Relaxed structures from a DFT study of the aqueous cleavage of the B-O bond of BF2-OSi(OH)3 (a cluster model of borosilicate glass) by HF with H3O⁺; 3 further explicit waters, its parts already together

They can include metastable forms and fragments. Learned potentials proposed many of the starting structures.

The reactants' complex (1 B, 3 F, 13 H, 8 O and 1 Si atoms, charge +1, singlet), relaxed in B3LYP-D4 in a continuum of water:
26
pbc="F F F"
O 0.283 2.11 -0.995
Si 1.47 1.406 -0.159
O 2.826 2.135 -0.677
O 1.504 -0.221 -0.292
O 1.346 1.671 1.472
B 0.454 1.464 2.445
F 0.746 1.769 3.711
F -0.763 0.955 2.22
F -1.404 -2.325 1.271
O -2.283 1.264 -0.646
O -1.913 -1.278 -0.99
O 0.299 -1.444 -2.365
O 0.9 -1.962 1.655
H -0.656 1.828 -0.873
H 3.689 1.846 -0.347
H 1.16 -0.658 -1.114
H -1.074 -1.367 -1.555
H -2.926 1.647 -1.266
H -2.614 1.483 0.241
H 1.066 -1.568 2.527
H -1.73 -1.7 -0.089
H -2.087 -0.284 -0.845
H 0.28 -0.976 -3.217
H -0.357 -2.154 1.48
H 1.193 -1.291 0.979
H 0.591 -2.349 -2.568

The products' complex (1 B, 3 F, 13 H, 8 O and 1 Si atoms, charge +1, singlet), relaxed in B3LYP-D4 in a continuum of water:
26
pbc="F F F"
O -1.31 -1.351 1.696
Si -0.497 -0.115 2.431
O 0.895 -0.562 3.136
O -0.159 0.92 1.206
O -1.35 0.523 3.657
B 1.983 1.609 -1.524
F 2.328 2.723 -0.772
F 0.803 1.862 -2.261
F 3.002 1.207 -2.379
O 0.96 -1.78 -1.663
O -1.619 1.206 -1.052
O -1.514 -1.36 -0.914
O 1.737 0.472 -0.553
H -1.732 -2.051 2.218
H 1.611 -0.931 2.598
H -0.847 1.142 0.529
H -1.482 -1.46 0.091
H -2.274 0.784 3.524
H 1.105 -1.814 -2.624
H 1.372 -2.585 -1.304
H -0.905 1.56 -1.62
H -2.43 1.69 -1.278
H -1.632 -0.356 -1.073
H -0.588 -1.594 -1.25
H 1.056 0.665 0.165
H 1.486 -0.405 -0.986

An intermediate (1 B, 3 F, 13 H, 8 O and 1 Si atoms, charge +1, singlet), relaxed in B3LYP-D4 in a continuum of water:
26
pbc="F F F"
O -1.017 -1.56 1.035
Si -2.006 -0.819 -0.066
O -3.475 -1.526 -0.073
O -1.224 -1.183 -1.465
O -2.182 0.749 0.204
B -1.433 1.945 0.429
F -0.536 1.811 1.533
F -2.292 3.024 0.678
F -0.634 2.28 -0.73
O 2.055 0.936 1.454
O 1.578 -1.557 0.878
O 1.478 -1.148 -1.691
O 1.796 1.328 -1.094
H -1.306 -1.595 1.961
H -4.247 -1.018 0.22
H 0.497 -1.259 -1.772
H -1.648 -0.944 -2.304
H 2.733 1.281 2.058
H 1.844 -0.635 1.209
H 1.194 1.325 1.719
H 1.7 -1.527 -0.126
H 0.571 -1.612 1.001
H 1.716 0.366 -1.441
H 1.899 -1.616 -2.43
H 0.875 1.707 -1.071
H 2.06 1.246 -0.116

An intermediate (1 B, 3 F, 13 H, 8 O and 1 Si atoms, charge +1, singlet), relaxed in B3LYP-D4 in a continuum of water:
26
pbc="F F F"
O 0.044 1.426 -1.674
Si 1.322 0.889 -0.845
O 2.615 1.843 -1.032
O 1.806 -0.611 -1.174
O 0.878 0.862 0.809
B 0.405 2.043 1.662
F -0.979 1.916 1.853
F 0.707 3.192 0.938
F 1.072 1.993 2.874
O -2.236 0.689 -0.356
O -1.513 -1.751 0.056
O -0.079 -2.386 -2.013
O 0.388 -1.402 1.876
H -0.859 1.204 -1.338
H 2.543 2.79 -0.838
H 1.161 -1.278 -1.516
H -1.005 -2.039 -0.778
H -3.147 0.854 -0.651
H -2.113 1.196 0.47
H 1.114 -2.049 1.856
H -0.835 -1.692 0.796
H -1.856 -0.8 -0.107
H -0.473 -2.179 -2.877
H 0.111 -1.335 2.806
H 0.745 -0.054 1.263
H 0.186 -3.32 -2.061
